Relaxed surfaces of Pd5SiSm (P4/mmm)

Miller indices refer to the conventional cell with roughly a = 4.0 Å, c = 7.1 Å. A slab's termination, or an adsorbate's site, needn't be the most stable one. Unless it was free, the lattice is the bulk crystal's, which may come from another functional.

A (001) slab (5 Pd, 1 Si and 1 Sm atoms), relaxed in RPBE with the first 3 atoms held:
7
Lattice="4.1014 0 0 0 4.1014 0 0 0 20.5163" pbc="T T F"
Pd 2.051 0 6.539
Pd 0 2.051 6.539
Si 0 0 7.902
Pd 2.051 0 9.372
Pd 0 2.051 9.372
Pd 0 0 11.4
Sm 2.051 2.051 11.584

A (001) slab (5 Pd, 1 Si and 1 Sm atoms), relaxed in RPBE with the first 4 atoms held:
7
Lattice="4.1014 0 0 0 4.1014 0 0 0 20.5163" pbc="T T F"
Sm 2.051 2.051 6.46
Pd 0 0 6.656
Pd 2.051 0 8.692
Pd 0 2.051 8.692
Si 0 0 10.185
Pd 2.051 0 11.509
Pd 0 2.051 11.509

A (001) slab with O added as an adsorbate (1 O, 10 Pd, 2 Si and 2 Sm atoms), relaxed in RPBE with the first 6 atoms held:
15
Lattice="4.1014 4.1014 0 -4.1014 4.1014 0 0 0 20.5163" pbc="T T F"
Pd 0 2.051 6.539
Pd -2.051 4.101 6.539
Pd 2.051 4.101 6.539
Pd 0 6.152 6.539
Si 0 0 7.902
Si 0 4.101 7.902
Pd -2.051 4.102 9.327
Pd 2.051 4.102 9.348
Pd 0 2.051 9.355
Pd 0 6.152 9.355
Pd 0.108 4.102 11.327
Pd 3.993 4.102 11.327
Sm -2.051 2.194 11.69
Sm -2.051 6.01 11.69
O -2.051 4.102 12.784

A (001) slab with O added as an adsorbate (1 O, 10 Pd, 2 Si and 2 Sm atoms), relaxed in RPBE with the first 6 atoms held:
15
Lattice="4.1014 4.1014 0 -4.1014 4.1014 0 0 0 20.5163" pbc="T T F"
Pd 0 2.051 6.539
Pd -2.051 4.101 6.539
Pd 2.051 4.101 6.539
Pd 0 6.152 6.539
Si 0 0 7.902
Si 0 4.101 7.902
Pd -2.056 4.104 9.345
Pd 2.014 4.104 9.317
Pd -0.007 2.055 9.357
Pd -0.007 6.152 9.356
Pd 3.944 4.104 11.274
Pd 0.199 4.104 11.361
Sm -2.021 2.259 11.738
Sm -2.022 5.95 11.737
O -1.569 4.105 12.849

A (001) slab (10 Pd, 2 Si and 2 Sm atoms), relaxed in RPBE with the first 6 atoms held:
14
Lattice="4.1014 4.1014 0 -4.1014 4.1014 0 0 0 20.5163" pbc="T T F"
Pd 0 2.051 6.539
Pd -2.051 4.101 6.539
Pd 2.051 4.101 6.539
Pd 0 6.152 6.539
Si 0 0 7.902
Si 0 4.101 7.902
Pd -0.001 2.051 9.369
Pd -2.051 4.102 9.37
Pd 2.049 4.102 9.368
Pd -0.001 6.153 9.369
Pd 0.003 4.102 11.398
Pd 4.098 4.102 11.396
Sm -2.051 2.054 11.593
Sm -2.051 6.15 11.593

A (001) slab with CO added as an adsorbate (1 C, 1 O, 10 Pd, 2 Si and 2 Sm atoms), relaxed in RPBE with the first 6 atoms held:
16
Lattice="4.1014 4.1014 0 -4.1014 4.1014 0 0 0 20.5163" pbc="T T F"
Pd 0 2.051 6.539
Pd -2.051 4.101 6.539
Pd 2.051 4.101 6.539
Pd 0 6.152 6.539
Si 0 0 7.902
Si 0 4.101 7.902
Pd 0 2.032 9.379
Pd -2.069 4.101 9.379
Pd 2.069 4.101 9.379
Pd 0 6.171 9.379
Pd 0 0 11.434
Pd 0 4.101 11.387
Sm -2.051 2.051 11.577
Sm 2.05 2.05 11.577
C 4.101 4.101 13.343
O 4.1 4.101 14.515

A (001) slab with CO added as an adsorbate (1 C, 1 O, 10 Pd, 2 Si and 2 Sm atoms), relaxed in RPBE with the first 8 atoms held:
16
Lattice="4.1014 4.1014 0 -4.1014 4.1014 0 0 0 20.5163" pbc="T T F"
Sm -2.051 2.051 6.46
Sm 2.051 2.051 6.46
Pd 0 0 6.656
Pd 0 4.101 6.656
Pd 0 2.051 8.692
Pd -2.051 4.101 8.692
Pd 2.051 4.101 8.692
Pd 0 6.152 8.692
Si 0 0 10.148
Si 0 4.101 10.148
Pd 0.037 2.051 11.543
Pd -2.051 4.139 11.543
Pd 2.051 4.064 11.543
Pd -0.038 6.152 11.543
C -2.05 6.152 12.6
O 2.051 2.051 13.796
